Relaxed structures: Pn-3m Cu2O(110) on I-42d AgAlSe2(101)

3 cells of Cu2O(110) on 2 of AgAlSe2(101), with [1-10] along [010]; the film is strained by −0.3% and −2.4% in the plane and +2.4% along its normal. The learned potential PET-MAD placed the film on the substrate, for up to three pairs of terminations. DFT then relaxed up to 6 Å on each side of the interface, with the rest of the substrate held and the rest of the film rigid, and the same atoms of each slab alone.

The interface (16 Ag, 16 Al, 96 Cu, 48 O and 32 Se atoms), relaxed in r2SCAN+rVV10:
208
Lattice="5.9761 0 0 0 12.4091 0 0 0 57.6" pbc="T T F"
Se 3.868 2.917 6.865
Se 0.88 9.122 6.865
Ag 5.735 1.438 7.461
Ag 2.747 7.642 7.461
Ag 5.642 4.197 8.238
Ag 2.654 10.402 8.238
Se 1.631 0.427 8.725
Se 4.619 6.631 8.725
Al 3.069 2.38 9.009
Al 0.081 8.584 9.009
Se 1.736 4.245 9.788
Se 4.724 10.45 9.788
Al 2.989 6.187 10.432
Al 0.001 12.392 10.432
Se 4.474 1.778 10.887
Se 1.486 7.982 10.887
Ag 0 3.775 11.733
Ag 2.988 9.979 11.733
Se 4.264 5.686 12.388
Se 1.276 11.89 12.388
Ag 2.988 1.392 13.042
Ag 0 7.597 13.042
Se 1.494 3.408 13.888
Se 4.482 9.613 13.888
Al 2.988 5.214 14.352
Al 0 11.418 14.352
Se 4.7 0.92 15.006
Se 1.712 7.125 15.006
Al 0 2.831 15.661
Al 2.988 9.036 15.661
Se 4.482 4.637 16.125
Se 1.494 10.842 16.125
Ag 2.988 0.448 16.97
Ag 0 6.653 16.97
Se 1.276 2.359 17.625
Se 4.264 8.564 17.625
Ag 2.988 4.27 18.28
Ag 0 10.475 18.28
Se 4.482 0.082 19.125
Se 1.494 6.286 19.125
Al 0 1.887 19.589
Al 2.988 8.092 19.589
Se 4.7 3.798 20.244
Se 1.712 10.003 20.244
Al 0 5.709 20.899
Al 2.988 11.914 20.899
Se 1.494 1.311 21.362
Se 4.482 7.515 21.362
Ag 3.172 3.19 22.336
Ag 0.039 9.513 22.264
Se 1.317 5.111 22.766
Se 4.332 11.507 22.807
Ag 2.852 7.111 23.438
Ag 0.036 1.02 23.561
Se 1.649 9.246 24.363
Se 4.548 2.915 24.713
Al 0.027 4.853 24.744
Al 3.064 11.155 24.794
Se 4.76 6.82 25.362
Se 1.736 0.574 25.554
Al 0.014 8.867 26.027
Se 1.607 4.555 26.412
Al 2.8 2.541 26.546
Se 4.579 10.668 26.518
Cu 5.29 3.373 26.978
Cu 0.74 11.614 27.227
Cu 5.055 7.221 27.614
O 2.616 2.324 28.314
O 1.974 10.633 28.531
Cu 4.162 1.357 28.612
O 5.152 4.376 28.631
O 5.601 0.285 28.686
O 2.206 6.532 28.734
Cu 0.62 9.431 28.72
Cu 1.051 1.414 28.82
Cu 0.677 5.507 28.845
Cu 3.669 5.459 28.827
Cu 3.485 9.593 28.856
O 5.02 8.529 28.963
Cu 2.466 3.285 29.943
Cu 5.318 3.341 30.142
Cu 2.192 11.547 30.115
Cu 2.211 7.501 30.235
Cu 5.332 11.698 30.187
Cu 5.199 7.391 30.379
Cu 3.888 1.208 31.646
O 2.293 4.141 31.581
O 2.391 0.143 31.66
Cu 0.908 1.234 31.652
O 5.375 2.29 31.661
Cu 0.824 5.237 31.67
Cu 3.76 5.234 31.725
Cu 0.714 9.528 31.734
Cu 3.719 9.551 31.684
O 5.212 10.601 31.652
O 5.281 6.256 31.81
O 2.224 8.504 31.762
Cu 2.306 3.281 33.211
Cu 5.294 3.28 33.21
Cu 2.306 7.418 33.211
Cu 5.294 7.417 33.21
Cu 2.306 11.554 33.211
Cu 5.294 11.553 33.21
O 5.292 0.15 34.746
Cu 0.809 1.213 34.745
Cu 3.797 1.211 34.746
O 2.304 2.274 34.746
O 5.292 4.286 34.746
Cu 0.809 5.35 34.745
Cu 3.797 5.347 34.746
O 2.304 6.411 34.746
O 5.292 8.422 34.746
Cu 0.809 9.486 34.745
Cu 3.797 9.483 34.746
O 2.304 10.547 34.746
Cu 2.306 3.28 36.281
Cu 5.294 3.281 36.282
Cu 2.306 7.417 36.281
Cu 5.294 7.418 36.282
Cu 2.306 11.553 36.281
Cu 5.294 11.554 36.282
O 2.303 0.15 37.817
Cu 0.809 1.211 37.817
Cu 3.797 1.213 37.816
O 5.292 2.274 37.817
O 2.303 4.286 37.817
Cu 0.809 5.347 37.817
Cu 3.797 5.35 37.816
O 5.292 6.411 37.817
O 2.303 8.422 37.817
Cu 0.809 9.483 37.817
Cu 3.797 9.486 37.816
O 5.292 10.547 37.817
Cu 2.306 3.281 39.353
Cu 5.294 3.28 39.352
Cu 2.306 7.418 39.353
Cu 5.294 7.417 39.352
Cu 2.306 11.554 39.353
Cu 5.294 11.553 39.352
O 5.292 0.15 40.887
Cu 0.809 1.213 40.887
Cu 3.797 1.211 40.888
O 2.304 2.274 40.888
O 5.292 4.286 40.887
Cu 0.809 5.35 40.887
Cu 3.797 5.347 40.888
O 2.304 6.411 40.888
O 5.292 8.422 40.887
Cu 0.809 9.486 40.887
Cu 3.797 9.483 40.888
O 2.304 10.547 40.888
Cu 2.306 3.28 42.422
Cu 5.294 3.281 42.424
Cu 2.306 7.417 42.422
Cu 5.294 7.418 42.424
Cu 2.306 11.553 42.422
Cu 5.294 11.554 42.424
O 2.303 0.15 43.958
Cu 0.809 1.211 43.959
Cu 3.797 1.213 43.957
O 5.292 2.274 43.959
O 2.303 4.286 43.958
Cu 0.809 5.347 43.959
Cu 3.797 5.35 43.957
O 5.292 6.411 43.959
O 2.303 8.422 43.958
Cu 0.809 9.483 43.959
Cu 3.797 9.486 43.957
O 5.292 10.547 43.959
Cu 2.306 3.281 45.495
Cu 5.294 3.28 45.493
Cu 2.306 7.418 45.495
Cu 5.294 7.417 45.493
Cu 2.306 11.554 45.495
Cu 5.294 11.553 45.493
O 5.29 0.12 47.034
Cu 0.821 1.174 47.019
Cu 3.784 1.178 47.023
O 2.302 2.266 47.006
O 5.29 4.257 47.034
Cu 0.821 5.31 47.019
Cu 3.784 5.315 47.023
O 2.302 6.402 47.006
O 5.29 8.393 47.034
Cu 0.821 9.447 47.019
Cu 3.784 9.451 47.023
O 2.302 10.538 47.006
Cu 5.288 3.184 48.545
Cu 2.302 3.418 48.451
Cu 5.288 7.32 48.545
Cu 2.302 7.555 48.451
Cu 5.288 11.457 48.545
Cu 2.302 11.691 48.451
Cu 0.684 0.971 49.892
Cu 3.904 0.969 49.894
Cu 0.684 5.107 49.892
Cu 3.904 5.105 49.894
Cu 0.684 9.244 49.892
Cu 3.904 9.242 49.894
O 5.281 2.122 50.018
O 5.281 6.259 50.018
O 5.281 10.395 50.018
O 2.295 0.088 50.162
O 2.295 4.224 50.162
O 2.295 8.361 50.162
Cu 2.296 2.441 50.764
Cu 2.296 6.578 50.764
Cu 2.296 10.714 50.764

The strained slab of Pn-3m Cu2O(110) alone (96 Cu and 48 O atoms), relaxed in r2SCAN+rVV10:
144
Lattice="5.9761 0 0 0 12.4091 0 0 0 36" pbc="T T F"
Cu 0.744 7.333 6.945
Cu 0.89 11.73 6.95
Cu 3.819 3.343 7.031
O 2.354 6.423 7.241
O 5.275 0.257 7.252
O 2.282 2.31 7.264
O 5.352 4.376 7.273
O 5.304 8.497 7.309
O 2.338 10.598 7.289
Cu 3.603 0.998 7.497
Cu 0.589 1.598 7.512
Cu 1.08 5.067 7.512
Cu 4.03 5.689 7.494
Cu 3.816 9.541 7.484
Cu 0.85 9.529 7.757
Cu 2.433 7.41 8.841
Cu 2.202 3.199 8.922
Cu 5.445 3.475 8.922
Cu 5.181 7.572 8.927
Cu 2.467 11.511 8.914
Cu 5.202 11.684 8.854
O 2.317 0.195 10.406
Cu 0.822 1.27 10.392
Cu 3.811 1.271 10.386
O 5.304 2.348 10.396
O 2.361 4.32 10.398
Cu 0.866 5.394 10.393
Cu 3.852 5.399 10.387
O 5.348 6.47 10.408
O 2.342 8.453 10.39
Cu 0.848 9.54 10.404
Cu 3.834 9.541 10.399
O 5.329 10.627 10.388
Cu 2.35 3.335 11.934
Cu 5.338 3.334 11.933
Cu 2.35 7.471 11.934
Cu 5.338 7.471 11.933
Cu 2.35 11.608 11.934
Cu 5.338 11.607 11.933
O 5.335 0.203 13.469
Cu 0.852 1.267 13.468
Cu 3.841 1.264 13.469
O 2.348 2.328 13.469
O 5.335 4.34 13.469
Cu 0.852 5.403 13.468
Cu 3.841 5.401 13.469
O 2.348 6.465 13.469
O 5.335 8.476 13.469
Cu 0.852 9.54 13.468
Cu 3.841 9.537 13.469
O 2.348 10.601 13.469
Cu 2.349 3.334 15.004
Cu 5.338 3.335 15.005
Cu 2.349 7.471 15.004
Cu 5.338 7.471 15.005
Cu 2.349 11.607 15.004
Cu 5.338 11.608 15.005
O 2.347 0.203 16.54
Cu 0.853 1.264 16.54
Cu 3.841 1.267 16.539
O 5.336 2.328 16.54
O 2.347 4.34 16.54
Cu 0.853 5.401 16.54
Cu 3.841 5.403 16.539
O 5.336 6.465 16.54
O 2.347 8.476 16.54
Cu 0.853 9.537 16.54
Cu 3.841 9.54 16.539
O 5.336 10.601 16.54
Cu 2.35 3.335 18.076
Cu 5.338 3.334 18.075
Cu 2.35 7.471 18.076
Cu 5.338 7.471 18.075
Cu 2.35 11.608 18.076
Cu 5.338 11.607 18.075
O 5.335 0.203 19.61
Cu 0.852 1.267 19.61
Cu 3.841 1.264 19.611
O 2.348 2.328 19.611
O 5.335 4.34 19.61
Cu 0.852 5.403 19.61
Cu 3.841 5.401 19.611
O 2.348 6.465 19.611
O 5.335 8.476 19.61
Cu 0.852 9.54 19.61
Cu 3.841 9.537 19.611
O 2.348 10.601 19.611
Cu 2.349 3.334 21.145
Cu 5.338 3.335 21.147
Cu 2.349 7.471 21.145
Cu 5.338 7.471 21.147
Cu 2.349 11.607 21.145
Cu 5.338 11.608 21.147
O 2.347 0.203 22.681
Cu 0.853 1.264 22.682
Cu 3.841 1.267 22.68
O 5.336 2.328 22.682
O 2.347 4.34 22.681
Cu 0.853 5.401 22.682
Cu 3.841 5.403 22.68
O 5.336 6.465 22.682
O 2.347 8.476 22.681
Cu 0.853 9.537 22.682
Cu 3.841 9.54 22.68
O 5.336 10.601 22.682
Cu 2.35 3.335 24.218
Cu 5.338 3.334 24.216
Cu 2.35 7.471 24.218
Cu 5.338 7.471 24.216
Cu 2.35 11.608 24.218
Cu 5.338 11.607 24.216
Cu 0.865 1.228 25.742
Cu 3.828 1.232 25.746
O 2.345 2.32 25.729
Cu 0.865 5.364 25.742
Cu 3.828 5.369 25.746
O 2.345 6.456 25.729
Cu 0.865 9.5 25.742
Cu 3.828 9.505 25.746
O 2.345 10.592 25.729
O 5.333 0.174 25.757
O 5.333 4.311 25.757
O 5.333 8.447 25.757
Cu 2.346 3.472 27.174
Cu 2.346 7.608 27.174
Cu 2.346 11.745 27.174
Cu 5.331 3.238 27.268
Cu 5.331 7.374 27.268
Cu 5.331 11.51 27.268
Cu 0.728 1.025 28.615
Cu 3.948 1.023 28.617
Cu 0.728 5.161 28.615
Cu 3.948 5.159 28.617
Cu 0.728 9.297 28.615
Cu 3.948 9.296 28.617
O 5.325 2.176 28.741
O 5.325 6.312 28.741
O 5.325 10.449 28.741
O 2.339 0.142 28.885
O 2.339 4.278 28.885
O 2.339 8.414 28.885
Cu 2.34 2.495 29.487
Cu 2.34 6.631 29.487
Cu 2.34 10.768 29.487

The interface (16 Ag, 16 Al, 96 Cu, 48 O and 32 Se atoms), relaxed in r2SCAN+rVV10:
208
Lattice="5.9761 0 0 0 12.4091 0 0 0 57.6" pbc="T T F"
Se 1.581 0.528 6.896
Se 4.569 6.733 6.896
Se 1.657 4.367 7.72
Se 4.645 10.572 7.72
Al 2.615 2.254 8.005
Al 5.603 8.458 8.005
Al 3.016 6.144 8.557
Al 0.028 12.348 8.557
Se 4.627 1.885 9.144
Se 1.639 8.09 9.144
Ag 0.173 3.979 9.849
Ag 3.161 10.183 9.849
Se 4.255 5.691 10.576
Se 1.267 11.896 10.576
Ag 3 1.404 11.163
Ag 0.012 7.609 11.163
Se 1.494 3.408 12.066
Se 4.482 9.613 12.066
Al 2.988 5.214 12.53
Al 0 11.418 12.53
Se 4.7 0.92 13.185
Se 1.712 7.125 13.185
Al 0 2.831 13.839
Al 2.988 9.036 13.839
Se 4.482 4.637 14.303
Se 1.494 10.842 14.303
Ag 2.988 0.448 15.149
Ag 0 6.653 15.149
Se 1.276 2.359 15.803
Se 4.264 8.564 15.803
Ag 2.988 4.27 16.458
Ag 0 10.475 16.458
Se 4.482 0.082 17.304
Se 1.494 6.286 17.304
Al 0 1.887 17.767
Al 2.988 8.092 17.767
Se 4.7 3.798 18.422
Se 1.712 10.003 18.422
Al 0 5.709 19.077
Al 2.988 11.914 19.077
Se 1.494 1.311 19.541
Se 4.482 7.515 19.541
Ag 2.988 3.326 20.386
Ag 0 9.531 20.386
Se 1.276 5.237 21.041
Se 4.264 11.442 21.041
Ag 0.127 0.804 21.745
Ag 2.995 7.113 21.666
Se 4.583 2.892 22.393
Se 1.548 9.149 22.49
Al 0.004 4.747 23.001
Al 3.08 10.895 23.066
Se 4.636 6.616 23.64
Se 1.706 0.346 23.796
Al 3.014 2.35 24.086
Al 0.063 8.497 24.249
Se 1.62 4.185 24.701
Se 4.692 10.445 24.803
Se 4.313 1.912 26.016
Ag 3.507 5.974 25.964
Se 1.165 7.617 26.117
Ag 0.847 0.324 26.274
Ag 3.075 9.266 26.453
Ag 0.368 3.361 26.905
Cu 3.398 0.238 27.268
Cu 5.201 7.748 27.393
Cu 3.67 3.817 27.46
O 0.258 0.565 28.477
Cu 2.318 5.782 28.507
O 3.74 6.961 28.54
O 3.098 11.233 28.462
O 0.747 4.818 28.601
Cu 5.074 5.648 28.613
Cu 1.599 10.185 28.606
O 0.096 9.157 28.671
Cu 4.581 10.183 28.682
Cu 1.692 1.658 28.772
Cu 4.818 1.661 28.955
O 3.229 2.64 28.971
Cu 0.524 3.867 30.148
Cu 3.442 7.929 30.084
Cu 0.295 12.079 30.081
Cu 3.212 12.096 30.109
Cu 0.309 8.18 30.185
Cu 3.365 3.834 30.316
O 3.321 0.716 31.641
O 0.465 7.066 31.628
O 3.272 8.981 31.609
Cu 1.789 10.071 31.629
Cu 1.828 1.787 31.721
Cu 4.822 1.781 31.673
O 0.335 2.86 31.679
O 3.453 4.983 31.726
Cu 1.956 6.022 31.671
Cu 4.965 5.998 31.675
Cu 4.75 10.085 31.651
O 0.288 11.14 31.67
Cu 0.36 3.889 33.188
Cu 3.348 3.89 33.187
Cu 0.36 8.025 33.188
Cu 3.348 8.026 33.187
Cu 0.36 12.162 33.188
Cu 3.348 12.163 33.187
O 0.359 0.76 34.723
Cu 1.851 1.823 34.723
Cu 4.839 1.821 34.722
O 3.346 2.884 34.722
O 0.359 4.896 34.723
Cu 1.851 5.96 34.723
Cu 4.839 5.957 34.722
O 3.346 7.021 34.722
O 0.359 9.032 34.723
Cu 1.851 10.096 34.723
Cu 4.839 10.093 34.722
O 3.346 11.157 34.722
Cu 0.36 3.89 36.257
Cu 3.348 3.889 36.258
Cu 0.36 8.026 36.257
Cu 3.348 8.025 36.258
Cu 0.36 12.163 36.257
Cu 3.348 12.162 36.258
O 3.347 0.76 37.794
Cu 1.851 1.821 37.792
Cu 4.839 1.823 37.793
O 0.358 2.884 37.793
O 3.347 4.896 37.794
Cu 1.851 5.957 37.792
Cu 4.839 5.96 37.793
O 0.358 7.021 37.793
O 3.347 9.032 37.794
Cu 1.851 10.093 37.792
Cu 4.839 10.096 37.793
O 0.358 11.157 37.793
Cu 0.36 3.889 39.329
Cu 3.348 3.89 39.328
Cu 0.36 8.025 39.329
Cu 3.348 8.026 39.328
Cu 0.36 12.162 39.329
Cu 3.348 12.163 39.328
O 0.359 0.76 40.864
Cu 1.851 1.823 40.864
Cu 4.839 1.821 40.863
O 3.346 2.884 40.864
O 0.359 4.896 40.864
Cu 1.851 5.96 40.864
Cu 4.839 5.957 40.863
O 3.346 7.021 40.864
O 0.359 9.032 40.864
Cu 1.851 10.096 40.864
Cu 4.839 10.093 40.863
O 3.346 11.157 40.864
Cu 0.36 3.89 42.399
Cu 3.348 3.889 42.4
Cu 0.36 8.026 42.399
Cu 3.348 8.025 42.4
Cu 0.36 12.163 42.399
Cu 3.348 12.162 42.4
O 3.347 0.76 43.935
Cu 1.851 1.821 43.934
Cu 4.839 1.823 43.935
O 0.358 2.884 43.935
O 3.347 4.896 43.935
Cu 1.851 5.957 43.934
Cu 4.839 5.96 43.935
O 0.358 7.021 43.935
O 3.347 9.032 43.935
Cu 1.851 10.093 43.934
Cu 4.839 10.096 43.935
O 0.358 11.157 43.935
Cu 0.36 3.889 45.471
Cu 3.348 3.89 45.47
Cu 0.36 8.025 45.471
Cu 3.348 8.026 45.47
Cu 0.36 12.162 45.471
Cu 3.348 12.163 45.47
O 0.356 0.768 46.983
Cu 1.839 1.855 47
Cu 4.851 1.86 46.995
O 3.344 2.914 47.01
O 0.356 4.905 46.983
Cu 1.839 5.992 47
Cu 4.851 5.997 46.995
O 3.344 7.05 47.01
O 0.356 9.041 46.983
Cu 1.839 10.128 47
Cu 4.851 10.133 46.995
O 3.344 11.186 47.01
Cu 0.356 3.752 48.428
Cu 0.356 7.889 48.428
Cu 0.356 12.025 48.428
Cu 3.342 3.986 48.522
Cu 3.342 8.123 48.522
Cu 3.342 12.259 48.522
Cu 1.959 2.065 49.87
Cu 4.715 2.063 49.868
Cu 1.959 6.201 49.87
Cu 4.715 6.199 49.868
Cu 1.959 10.338 49.87
Cu 4.715 10.336 49.868
O 3.336 0.912 49.995
O 3.336 5.048 49.995
O 3.336 9.184 49.995
O 0.349 2.946 50.138
O 0.349 7.082 50.138
O 0.349 11.219 50.138
Cu 0.35 0.593 50.74
Cu 0.35 4.729 50.74
Cu 0.35 8.865 50.74
